Relaxed point defects in BiInS2 (P-1)

Each is one defect in a periodic cell, named by the atoms that it adds and removes. Nearby atoms may have rearranged, and its site needn't be the most stable one. Unless it was free, the lattice is the bulk crystal's, which may come from another functional.

One In vacancy (Bi16In15S32), relaxed in r2SCAN:
63
Lattice="-12.6582 0.85 -0.1243 -6.3848 -3.8189 -11.0283 -19.2619 -10.7502 1.4455" pbc="T T T"
Bi -17.863 -4.648 -10.055
Bi -11.514 -4.974 -9.987
Bi -24.396 -10.077 -9.399
Bi -30.591 -9.768 -9.364
S -24.239 -7.508 -9.053
Bi -34.612 -12.252 -9.022
S -17.88 -7.989 -9.035
In -15.322 -7.341 -8.955
In -21.689 -6.944 -8.96
S -9.262 -5.275 -8.815
S -15.651 -4.833 -8.832
S -24.517 -13.622 -8.272
S -30.781 -13.12 -8.298
S -22.149 -10.649 -8.216
S -28.366 -10.083 -8.186
In -28.221 -12.622 -8.135
S -14.781 -1.859 -7.242
S -8.34 -2.277 -7.145
S -18.543 -4.95 -6.684
In -18.58 -7.497 -6.642
In -24.9 -7.03 -6.628
S -12.223 -5.311 -6.632
S -14.811 -7.818 -6.493
S -21.144 -7.476 -6.542
S -31.457 -10.106 -6.024
In -31.516 -12.68 -5.898
S -25.035 -10.504 -5.929
In -25.016 -13.043 -5.823
Bi -14.491 -5.322 -5.368
Bi -20.793 -4.928 -5.396
Bi -10.914 -3.184 -5.068
Bi -17.187 -2.786 -5.123
Bi -21.093 -11.036 -4.665
Bi -27.273 -10.506 -4.606
Bi -17.462 -8.919 -4.357
Bi -23.73 -8.38 -4.313
In -13.166 -0.601 -3.907
S -6.84 -3.675 -3.769
S -13.167 -3.172 -3.775
In -6.875 -1.086 -3.706
S -23.389 -5.835 -3.318
S -17.006 -6.371 -3.223
In -13.31 -6.684 -3.072
In -19.572 -6.281 -3.108
S -19.679 -8.814 -3.043
S -25.962 -8.371 -3.005
S -29.857 -11.371 -2.556
S -23.558 -11.858 -2.497
S -9.97 -3.63 -1.568
S -16.233 -3.15 -1.608
In -9.989 -1.054 -1.569
In -3.706 -1.454 -1.499
S -13.82 -0.09 -1.495
S -7.481 -0.781 -1.323
S -22.673 -8.784 -0.857
In -22.803 -6.243 -0.886
In -16.463 -6.709 -0.784
S -20.286 -5.669 -0.76
S -13.956 -6.09 -0.678
Bi -7.632 -3.774 -0.62
Bi -13.962 -3.478 -0.527
S -28.963 -8.339 -0.447
Bi -20.44 -9.063 0.303
